Relaxed structures from a DFT study of RuCp2 adsorbed on Ru(0001) precovered with 7.5 NH per nm²

They can include metastable forms and reference structures, such as a clean host or a free molecule. Learned potentials proposed many of the starting structures, and made any amorphous part.

A slab (C10H22N12Ru101), relaxed in rev-vdW-DF2 with the first 50 atoms held:
145
Lattice="13.5531 0 0 -6.7765 11.7373 0 0 0 27.5" pbc="T T F"
Ru 0 1.565 6
Ru 2.711 1.565 6
Ru 5.421 1.565 6
Ru 8.132 1.565 6
Ru 10.842 1.565 6
Ru -1.355 3.912 6
Ru 1.355 3.912 6
Ru 4.066 3.912 6
Ru 6.777 3.912 6
Ru 9.487 3.912 6
Ru -2.711 6.26 6
Ru 0 6.26 6
Ru 2.711 6.26 6
Ru 5.421 6.26 6
Ru 8.132 6.26 6
Ru -4.066 8.607 6
Ru -1.355 8.607 6
Ru 1.355 8.607 6
Ru 4.066 8.607 6
Ru 6.776 8.607 6
Ru -5.421 10.955 6
Ru -2.711 10.955 6
Ru 0 10.955 6
Ru 2.711 10.955 6
Ru 5.421 10.955 6
Ru 1.355 0.782 8.138
Ru 4.066 0.782 8.138
Ru 6.777 0.782 8.138
Ru 9.487 0.782 8.138
Ru 12.198 0.782 8.138
Ru 0 3.13 8.138
Ru 2.711 3.13 8.138
Ru 5.421 3.13 8.138
Ru 8.132 3.13 8.138
Ru 10.843 3.13 8.138
Ru -1.355 5.477 8.138
Ru 1.355 5.477 8.138
Ru 4.066 5.477 8.138
Ru 6.777 5.477 8.138
Ru 9.487 5.477 8.138
Ru -2.711 7.825 8.138
Ru 0 7.825 8.138
Ru 2.711 7.825 8.138
Ru 5.421 7.825 8.138
Ru 8.132 7.825 8.138
Ru -4.066 10.172 8.138
Ru -1.355 10.172 8.138
Ru 1.355 10.172 8.138
Ru 4.066 10.172 8.138
Ru 6.777 10.172 8.138
Ru 5.404 1.583 10.239
Ru 10.873 1.556 10.232
Ru 4.069 3.92 10.239
Ru 8.112 6.243 10.225
Ru 0.016 6.266 10.241
Ru 5.426 6.253 10.249
Ru 1.355 8.59 10.236
Ru 4.06 8.614 10.231
Ru -2.688 10.963 10.23
Ru 5.41 10.968 10.235
Ru -0.022 1.536 10.277
Ru 2.737 1.551 10.299
Ru 8.146 1.563 10.282
Ru -1.363 3.917 10.282
Ru 1.364 3.918 10.268
Ru 6.753 3.928 10.313
Ru 9.504 3.905 10.29
Ru -2.714 6.246 10.28
Ru 2.715 6.252 10.298
Ru -4.073 8.603 10.276
Ru -1.315 8.596 10.269
Ru 6.791 8.609 10.294
Ru -5.418 10.95 10.273
Ru 0.007 10.951 10.288
Ru 2.714 10.956 10.298
Ru 1.361 0.861 12.338
Ru 0.072 3.067 12.324
Ru 8.076 3.162 12.344
Ru -2.649 7.839 12.319
Ru 2.607 3.093 12.412
Ru 1.365 5.445 12.378
Ru 5.35 7.808 12.36
Ru 2.74 7.871 12.365
Ru -1.397 10.125 12.365
Ru 4.147 10.124 12.365
Ru 4.061 0.742 12.492
Ru 6.854 0.773 12.463
Ru 9.43 0.768 12.464
Ru 12.231 0.787 12.49
Ru 5.429 3.108 12.463
Ru 10.849 3.191 12.467
Ru -1.409 5.449 12.466
Ru 9.543 5.438 12.46
Ru 4.038 5.502 12.462
Ru 6.798 5.476 12.487
Ru -0.012 7.857 12.501
Ru 8.162 7.887 12.467
Ru -4.097 10.128 12.458
Ru 6.834 10.142 12.489
Ru 1.362 10.229 12.482
N 3.954 3.888 13.632
N 5.479 1.544 13.693
N 10.817 1.604 13.666
N 0.013 6.194 13.655
N 5.392 6.328 13.688
N 8.207 6.272 13.678
N 1.433 8.631 13.682
N -2.705 10.853 13.692
N 5.434 10.898 13.695
N 8.141 0.007 13.803
N -2.707 4.698 13.801
N -5.401 9.382 13.792
H 5.488 1.517 14.72
H 10.804 1.6 14.692
H 3.957 3.86 14.658
H 0.033 6.19 14.681
H 5.408 6.325 14.714
H 8.214 6.28 14.705
H 1.458 8.61 14.708
H -2.744 10.815 14.722
H 5.409 10.906 14.721
H 8.125 0.019 14.829
H -2.708 4.713 14.827
H -3.267 8.176 14.821
H -5.327 9.389 14.819
H -4.949 11.708 15.156
H -1.103 9.421 15.828
C -3.027 8.271 15.883
C -4.802 11.571 16.229
C -1.878 8.936 16.421
H 3.876 0.969 16.607
H 8.843 7.17 16.902
H 6.957 10.363 16.853
C 3.06 0.366 16.997
C -3.785 7.738 16.977
C -5.672 10.87 17.125
Ru -3.696 9.914 17.198
C -1.924 8.813 17.849
C -3.101 8.07 18.193
C 2.858 0.001 18.369
C -5.13 10.975 18.448
H -1.191 9.206 18.549
H 3.502 0.265 19.204
H -3.417 7.802 19.198
H -5.564 10.557 19.353

A slab (C10H22N12Ru101), relaxed in rev-vdW-DF2 with the first 50 atoms held:
145
Lattice="13.5531 0 0 -6.7765 11.7373 0 0 0 27.5" pbc="T T F"
Ru 0 1.565 6
Ru 2.711 1.565 6
Ru 5.421 1.565 6
Ru 8.132 1.565 6
Ru 10.842 1.565 6
Ru -1.355 3.912 6
Ru 1.355 3.912 6
Ru 4.066 3.912 6
Ru 6.777 3.912 6
Ru 9.487 3.912 6
Ru -2.711 6.26 6
Ru 0 6.26 6
Ru 2.711 6.26 6
Ru 5.421 6.26 6
Ru 8.132 6.26 6
Ru -4.066 8.607 6
Ru -1.355 8.607 6
Ru 1.355 8.607 6
Ru 4.066 8.607 6
Ru 6.776 8.607 6
Ru -5.421 10.955 6
Ru -2.711 10.955 6
Ru 0 10.955 6
Ru 2.711 10.955 6
Ru 5.421 10.955 6
Ru 1.355 0.782 8.138
Ru 4.066 0.782 8.138
Ru 6.777 0.782 8.138
Ru 9.487 0.782 8.138
Ru 12.198 0.782 8.138
Ru 0 3.13 8.138
Ru 2.711 3.13 8.138
Ru 5.421 3.13 8.138
Ru 8.132 3.13 8.138
Ru 10.843 3.13 8.138
Ru -1.355 5.477 8.138
Ru 1.355 5.477 8.138
Ru 4.066 5.477 8.138
Ru 6.777 5.477 8.138
Ru 9.487 5.477 8.138
Ru -2.711 7.825 8.138
Ru 0 7.825 8.138
Ru 2.711 7.825 8.138
Ru 5.421 7.825 8.138
Ru 8.132 7.825 8.138
Ru -4.066 10.172 8.138
Ru -1.355 10.172 8.138
Ru 1.355 10.172 8.138
Ru 4.066 10.172 8.138
Ru 6.777 10.172 8.138
Ru 5.406 1.58 10.223
Ru 10.875 1.554 10.232
Ru 1.354 3.919 10.243
Ru 4.071 3.916 10.243
Ru 8.111 6.244 10.23
Ru 0.017 6.272 10.245
Ru 5.432 6.254 10.247
Ru 1.356 8.592 10.234
Ru 4.06 8.61 10.243
Ru -2.685 10.969 10.235
Ru 5.405 10.967 10.239
Ru -0.027 1.539 10.277
Ru 2.733 1.546 10.286
Ru 8.143 1.56 10.285
Ru -1.352 3.914 10.289
Ru 6.77 3.931 10.285
Ru 9.503 3.909 10.289
Ru -2.723 6.253 10.28
Ru 2.697 6.256 10.297
Ru -4.072 8.605 10.281
Ru -1.321 8.6 10.274
Ru 6.786 8.601 10.295
Ru -5.42 10.947 10.282
Ru 0.002 10.954 10.288
Ru 2.713 10.959 10.3
Ru 1.365 0.817 12.327
Ru 8.083 3.171 12.334
Ru -2.651 7.849 12.324
Ru 0.052 3.073 12.38
Ru 2.712 3.139 12.354
Ru 5.41 3.114 12.356
Ru 4.072 5.468 12.368
Ru 5.34 7.805 12.38
Ru 2.727 7.867 12.37
Ru -1.401 10.14 12.372
Ru 4.14 10.126 12.37
Ru 4.056 0.797 12.495
Ru 6.846 0.788 12.474
Ru 9.423 0.772 12.469
Ru 12.222 0.813 12.493
Ru 10.855 3.196 12.463
Ru 1.383 5.43 12.489
Ru 6.754 5.449 12.493
Ru 9.535 5.441 12.458
Ru -1.431 5.469 12.459
Ru -0.015 7.87 12.487
Ru 8.156 7.891 12.465
Ru -4.101 10.135 12.46
Ru 6.833 10.138 12.483
Ru 1.359 10.239 12.482
N 5.463 1.641 13.687
N 10.803 1.616 13.672
N 1.394 3.787 13.702
N -0.044 6.258 13.661
N 5.331 6.276 13.687
N 8.175 6.266 13.662
N 1.425 8.641 13.679
N -2.711 10.898 13.679
N 5.434 10.911 13.683
N 8.13 0.016 13.807
N -2.715 4.701 13.802
N -5.406 9.386 13.796
H 5.493 1.633 14.713
H 10.792 1.621 14.699
H 1.404 3.752 14.727
H -0.048 6.234 14.688
H 5.322 6.288 14.712
H 8.177 6.284 14.689
H 1.438 8.61 14.705
H -2.752 10.879 14.71
H 5.409 10.918 14.709
H 8.127 0.025 14.833
H -2.708 4.707 14.828
H -5.348 9.408 14.823
H -3.274 8.283 14.932
H -5.142 11.715 15.034
H -1.117 9.621 15.827
C -3.032 8.463 15.983
C -4.923 11.712 16.103
H 3.732 1.196 16.202
C -1.886 9.179 16.46
C 2.972 0.618 16.724
H 6.922 10.543 16.99
H 8.855 7.43 17.094
C -3.779 8.011 17.12
C -5.708 11.101 17.134
Ru -3.709 10.2 17.172
C -1.922 9.168 17.893
C 2.879 0.411 18.139
C -3.091 8.444 18.302
C -5.078 11.373 18.394
H -1.188 9.62 18.555
H 3.571 0.785 18.888
H -3.398 8.253 19.328
H -5.433 11.053 19.37

A slab (C10H22N12Ru101), relaxed in rev-vdW-DF2 with the first 50 atoms held:
145
Lattice="13.5531 0 0 -6.7765 11.7373 0 0 0 27.5" pbc="T T F"
Ru 0 1.565 6
Ru 2.711 1.565 6
Ru 5.421 1.565 6
Ru 8.132 1.565 6
Ru 10.842 1.565 6
Ru -1.355 3.912 6
Ru 1.355 3.912 6
Ru 4.066 3.912 6
Ru 6.777 3.912 6
Ru 9.487 3.912 6
Ru -2.711 6.26 6
Ru 0 6.26 6
Ru 2.711 6.26 6
Ru 5.421 6.26 6
Ru 8.132 6.26 6
Ru -4.066 8.607 6
Ru -1.355 8.607 6
Ru 1.355 8.607 6
Ru 4.066 8.607 6
Ru 6.776 8.607 6
Ru -5.421 10.955 6
Ru -2.711 10.955 6
Ru 0 10.955 6
Ru 2.711 10.955 6
Ru 5.421 10.955 6
Ru 1.355 0.782 8.138
Ru 4.066 0.782 8.138
Ru 6.777 0.782 8.138
Ru 9.487 0.782 8.138
Ru 12.198 0.782 8.138
Ru 0 3.13 8.138
Ru 2.711 3.13 8.138
Ru 5.421 3.13 8.138
Ru 8.132 3.13 8.138
Ru 10.843 3.13 8.138
Ru -1.355 5.477 8.138
Ru 1.355 5.477 8.138
Ru 4.066 5.477 8.138
Ru 6.777 5.477 8.138
Ru 9.487 5.477 8.138
Ru -2.711 7.825 8.138
Ru 0 7.825 8.138
Ru 2.711 7.825 8.138
Ru 5.421 7.825 8.138
Ru 8.132 7.825 8.138
Ru -4.066 10.172 8.138
Ru -1.355 10.172 8.138
Ru 1.355 10.172 8.138
Ru 4.066 10.172 8.138
Ru 6.777 10.172 8.138
Ru 5.407 1.58 10.222
Ru 10.875 1.554 10.232
Ru 1.355 3.919 10.243
Ru 4.071 3.917 10.243
Ru 8.111 6.245 10.231
Ru 0.017 6.273 10.246
Ru 5.433 6.254 10.247
Ru 1.356 8.592 10.234
Ru 4.06 8.61 10.243
Ru -2.685 10.969 10.235
Ru 5.406 10.967 10.239
Ru -0.027 1.539 10.278
Ru 2.732 1.547 10.284
Ru 8.143 1.56 10.284
Ru -1.352 3.914 10.289
Ru 6.77 3.932 10.286
Ru 9.504 3.909 10.289
Ru -2.723 6.254 10.28
Ru 2.697 6.256 10.297
Ru -4.072 8.605 10.282
Ru -1.321 8.601 10.275
Ru 6.786 8.601 10.296
Ru -5.42 10.946 10.283
Ru 0.002 10.954 10.288
Ru 2.713 10.958 10.3
Ru 1.365 0.817 12.327
Ru 8.084 3.171 12.333
Ru -2.651 7.849 12.325
Ru 0.052 3.073 12.38
Ru 2.712 3.139 12.354
Ru 5.411 3.115 12.356
Ru 4.073 5.468 12.368
Ru 5.34 7.806 12.38
Ru 2.727 7.867 12.37
Ru -1.399 10.141 12.373
Ru 4.14 10.126 12.37
Ru 4.059 0.803 12.489
Ru 6.847 0.788 12.472
Ru 9.424 0.772 12.469
Ru 12.223 0.812 12.494
Ru 10.856 3.196 12.462
Ru 1.384 5.43 12.489
Ru 9.536 5.441 12.459
Ru -1.431 5.469 12.46
Ru 6.755 5.45 12.494
Ru -0.015 7.871 12.487
Ru 8.158 7.891 12.467
Ru -4.102 10.135 12.458
Ru 6.834 10.137 12.485
Ru 1.359 10.239 12.483
N 5.467 1.641 13.686
N 10.804 1.616 13.672
N 1.395 3.786 13.703
N -0.043 6.258 13.661
N 5.331 6.276 13.687
N 8.176 6.266 13.664
N 1.425 8.641 13.68
N -2.715 10.907 13.668
N 5.434 10.91 13.684
N 8.13 0.017 13.807
N -2.714 4.7 13.802
N -5.402 9.386 13.8
H 5.509 1.63 14.712
H 10.792 1.622 14.699
H 1.405 3.751 14.728
H -0.047 6.235 14.688
H 5.322 6.289 14.712
H 8.177 6.285 14.691
H 1.436 8.609 14.706
H -2.759 10.909 14.701
H 5.407 10.914 14.71
H 8.128 0.027 14.833
H -2.707 4.703 14.828
H -5.349 9.409 14.826
H -3.198 8.39 15.052
H -5.344 11.655 15.101
H -1.029 9.831 15.726
H 3.602 1.333 15.787
C 1.8 0.048 16.12
C -2.906 8.65 16.072
C -1.752 9.421 16.431
C 2.963 0.799 16.487
Ru -3.558 10.451 17.174
H 9.075 7.662 17.347
C -3.574 8.264 17.279
C -5.577 11.286 17.322
H 7.07 10.687 17.384
C 3.083 0.766 17.915
C -1.707 9.512 17.861
C -2.832 8.794 18.386
H -0.948 10.025 18.446
C -4.787 11.733 18.432
H 3.857 1.252 18.503
H -3.076 8.67 19.439
H -4.983 11.527 19.482

A slab (C10H22N12Ru101), relaxed in rev-vdW-DF2 with the first 50 atoms held:
145
Lattice="13.5531 0 0 -6.7765 11.7373 0 0 0 27.5" pbc="T T F"
Ru 0 1.565 6
Ru 2.711 1.565 6
Ru 5.421 1.565 6
Ru 8.132 1.565 6
Ru 10.842 1.565 6
Ru -1.355 3.912 6
Ru 1.355 3.912 6
Ru 4.066 3.912 6
Ru 6.777 3.912 6
Ru 9.487 3.912 6
Ru -2.711 6.26 6
Ru 0 6.26 6
Ru 2.711 6.26 6
Ru 5.421 6.26 6
Ru 8.132 6.26 6
Ru -4.066 8.607 6
Ru -1.355 8.607 6
Ru 1.355 8.607 6
Ru 4.066 8.607 6
Ru 6.776 8.607 6
Ru -5.421 10.955 6
Ru -2.711 10.955 6
Ru 0 10.955 6
Ru 2.711 10.955 6
Ru 5.421 10.955 6
Ru 1.355 0.782 8.138
Ru 4.066 0.782 8.138
Ru 6.777 0.782 8.138
Ru 9.487 0.782 8.138
Ru 12.198 0.782 8.138
Ru 0 3.13 8.138
Ru 2.711 3.13 8.138
Ru 5.421 3.13 8.138
Ru 8.132 3.13 8.138
Ru 10.843 3.13 8.138
Ru -1.355 5.477 8.138
Ru 1.355 5.477 8.138
Ru 4.066 5.477 8.138
Ru 6.777 5.477 8.138
Ru 9.487 5.477 8.138
Ru -2.711 7.825 8.138
Ru 0 7.825 8.138
Ru 2.711 7.825 8.138
Ru 5.421 7.825 8.138
Ru 8.132 7.825 8.138
Ru -4.066 10.172 8.138
Ru -1.355 10.172 8.138
Ru 1.355 10.172 8.138
Ru 4.066 10.172 8.138
Ru 6.777 10.172 8.138
Ru 2.694 1.556 10.235
Ru 5.416 1.552 10.248
Ru -1.361 3.912 10.245
Ru 6.796 3.912 10.249
Ru 9.493 3.893 10.228
Ru -0.017 6.278 10.236
Ru 5.439 6.283 10.237
Ru -1.329 8.604 10.227
Ru 6.756 8.616 10.23
Ru 0.011 1.552 10.257
Ru 8.147 1.573 10.271
Ru 10.849 1.562 10.266
Ru 1.363 3.917 10.28
Ru 4.06 3.903 10.285
Ru 8.117 6.24 10.323
Ru -2.709 6.263 10.293
Ru 2.707 6.266 10.273
Ru -4.059 8.605 10.287
Ru 1.33 8.59 10.295
Ru 4.08 8.595 10.279
Ru 0.008 10.945 10.261
Ru -5.427 10.969 10.274
Ru -2.697 10.951 10.285
Ru 2.715 10.954 10.258
Ru 5.436 10.954 10.283
Ru 9.509 0.743 12.32
Ru 5.485 3.115 12.343
Ru 2.713 7.909 12.336
Ru 1.435 10.165 12.335
Ru 4.042 10.185 12.328
Ru 6.754 0.732 12.355
Ru 12.136 0.783 12.393
Ru -0.074 3.114 12.364
Ru 10.857 3.151 12.361
Ru -1.29 5.432 12.362
Ru -4.093 10.195 12.368
Ru 4.154 0.772 12.458
Ru 8.13 3.109 12.469
Ru 2.736 3.201 12.46
Ru 1.396 5.446 12.475
Ru 6.731 5.439 12.484
Ru 3.994 5.457 12.461
Ru 9.52 5.537 12.489
Ru -2.779 7.819 12.465
Ru 0.019 7.829 12.489
Ru 5.386 7.827 12.46
Ru 8.2 7.78 12.479
Ru -1.345 10.238 12.461
Ru 6.764 10.171 12.48
Ru 1.346 0.793 12.567
N -0.15 1.636 13.695
N 2.819 1.633 13.675
N 6.736 3.822 13.718
N 9.569 3.879 13.667
N 0.002 6.2 13.689
N 5.334 6.26 13.686
N 6.761 8.584 13.67
N -1.386 8.656 13.666
N -5.379 10.896 13.72
N 5.494 0.041 13.781
N 2.703 4.7 13.794
N -4.05 7.046 13.818
H -0.154 1.641 14.723
H 2.836 1.648 14.703
H 6.739 3.852 14.745
H 9.555 3.886 14.693
H -0.01 6.189 14.715
H 5.332 6.25 14.713
H -1.424 8.643 14.693
H 6.772 8.566 14.697
H -5.425 10.884 14.747
H 5.457 0.041 14.807
H 2.714 4.703 14.82
H -4.047 7.061 14.844
H 0.56 10.062 15.343
H 8.057 0.941 15.412
C 1.573 10.445 15.438
C 8.731 0.091 15.486
H 2.816 8.566 15.468
C 2.768 9.652 15.515
C 10.16 0.153 15.586
H 10.76 1.06 15.602
H 4.934 10.26 15.636
C 3.886 10.546 15.601
Ru 2.587 10.847 17.34
H 0.26 10.161 19.002
C 8.547 0.09 19.113
H 7.928 0.983 19.092
H 2.414 8.519 19.13
C 2.438 9.605 19.133
C 1.299 10.474 19.066
C 9.977 0.058 19.209
C 3.613 10.422 19.222
H 10.633 0.923 19.274
H 4.637 10.064 19.297

A slab (C10H22N12Ru101), relaxed in rev-vdW-DF2 with the first 50 atoms held:
145
Lattice="13.5531 0 0 -6.7765 11.7373 0 0 0 27.5" pbc="T T F"
Ru 0 1.565 6
Ru 2.711 1.565 6
Ru 5.421 1.565 6
Ru 8.132 1.565 6
Ru 10.842 1.565 6
Ru -1.355 3.912 6
Ru 1.355 3.912 6
Ru 4.066 3.912 6
Ru 6.777 3.912 6
Ru 9.487 3.912 6
Ru -2.711 6.26 6
Ru 0 6.26 6
Ru 2.711 6.26 6
Ru 5.421 6.26 6
Ru 8.132 6.26 6
Ru -4.066 8.607 6
Ru -1.355 8.607 6
Ru 1.355 8.607 6
Ru 4.066 8.607 6
Ru 6.776 8.607 6
Ru -5.421 10.955 6
Ru -2.711 10.955 6
Ru 0 10.955 6
Ru 2.711 10.955 6
Ru 5.421 10.955 6
Ru 1.355 0.782 8.138
Ru 4.066 0.782 8.138
Ru 6.777 0.782 8.138
Ru 9.487 0.782 8.138
Ru 12.198 0.782 8.138
Ru 0 3.13 8.138
Ru 2.711 3.13 8.138
Ru 5.421 3.13 8.138
Ru 8.132 3.13 8.138
Ru 10.843 3.13 8.138
Ru -1.355 5.477 8.138
Ru 1.355 5.477 8.138
Ru 4.066 5.477 8.138
Ru 6.777 5.477 8.138
Ru 9.487 5.477 8.138
Ru -2.711 7.825 8.138
Ru 0 7.825 8.138
Ru 2.711 7.825 8.138
Ru 5.421 7.825 8.138
Ru 8.132 7.825 8.138
Ru -4.066 10.172 8.138
Ru -1.355 10.172 8.138
Ru 1.355 10.172 8.138
Ru 4.066 10.172 8.138
Ru 6.777 10.172 8.138
Ru 5.406 1.579 10.222
Ru 10.873 1.557 10.228
Ru 1.355 3.913 10.236
Ru 8.116 6.247 10.228
Ru 5.435 6.255 10.243
Ru -1.339 8.614 10.247
Ru 1.361 8.594 10.225
Ru 4.058 8.608 10.246
Ru -2.689 10.98 10.242
Ru 5.403 10.97 10.243
Ru -0.025 1.547 10.29
Ru 2.728 1.552 10.286
Ru 8.14 1.558 10.286
Ru -1.351 3.899 10.26
Ru 4.071 3.916 10.251
Ru 6.771 3.933 10.287
Ru 9.498 3.908 10.297
Ru -2.734 6.253 10.25
Ru 0.016 6.274 10.272
Ru 2.715 6.258 10.265
Ru -4.07 8.603 10.286
Ru 6.781 8.601 10.295
Ru -5.422 10.949 10.283
Ru -0.011 10.943 10.327
Ru 2.715 10.96 10.299
Ru 1.359 0.82 12.331
Ru 8.089 3.173 12.335
Ru -1.412 5.452 12.338
Ru -2.645 7.818 12.345
Ru 0.051 3.125 12.376
Ru 5.415 3.126 12.356
Ru 2.71 3.152 12.368
Ru 1.369 5.461 12.373
Ru 4.082 5.479 12.364
Ru 2.714 7.838 12.358
Ru 5.348 7.81 12.379
Ru 4.133 10.122 12.377
Ru 4.059 0.815 12.476
Ru 6.85 0.778 12.482
Ru 9.425 0.778 12.464
Ru 12.22 0.815 12.495
Ru 10.867 3.201 12.461
Ru 6.763 5.448 12.494
Ru 9.557 5.452 12.461
Ru 0.003 7.809 12.455
Ru 8.159 7.887 12.471
Ru -1.396 10.143 12.491
Ru 6.832 10.132 12.475
Ru -4.13 10.16 12.47
Ru 1.387 10.239 12.503
N 5.464 1.65 13.68
N 10.803 1.623 13.673
N 1.374 3.904 13.674
N 5.341 6.279 13.688
N 8.185 6.259 13.664
N -1.389 8.518 13.716
N 1.432 8.569 13.658
N 5.436 10.908 13.678
N -2.783 10.981 13.695
N 8.147 0.031 13.815
N -2.634 4.745 13.782
N -5.415 9.389 13.805
H 5.452 1.646 14.706
H 10.788 1.626 14.7
H 1.388 3.909 14.7
H 5.344 6.293 14.714
H 8.189 6.281 14.69
H -1.355 8.518 14.744
H 1.397 8.494 14.687
H 5.428 10.905 14.704
H -2.786 10.97 14.722
H 8.156 0.079 14.839
H -2.643 4.731 14.808
H -5.41 9.407 14.831
H -0.299 6.421 15.185
H 2.377 6.302 15.368
H -0.084 10.223 15.618
H 2.613 10.003 15.807
C 0.259 6.354 16.119
C 1.689 6.28 16.215
C 0.475 10.038 16.535
C 1.906 9.927 16.634
Ru 0.996 8.052 17.317
C -0.278 6.276 17.446
C 2.034 6.153 17.6
H -1.332 6.296 17.711
C -0.071 9.887 17.852
H 3.04 6.066 18.003
C 2.237 9.709 18.011
H -1.125 9.932 18.117
C 0.818 6.149 18.362
H 3.24 9.591 18.414
C 1.017 9.685 18.764
H 0.742 6.06 19.443
H 0.933 9.544 19.838
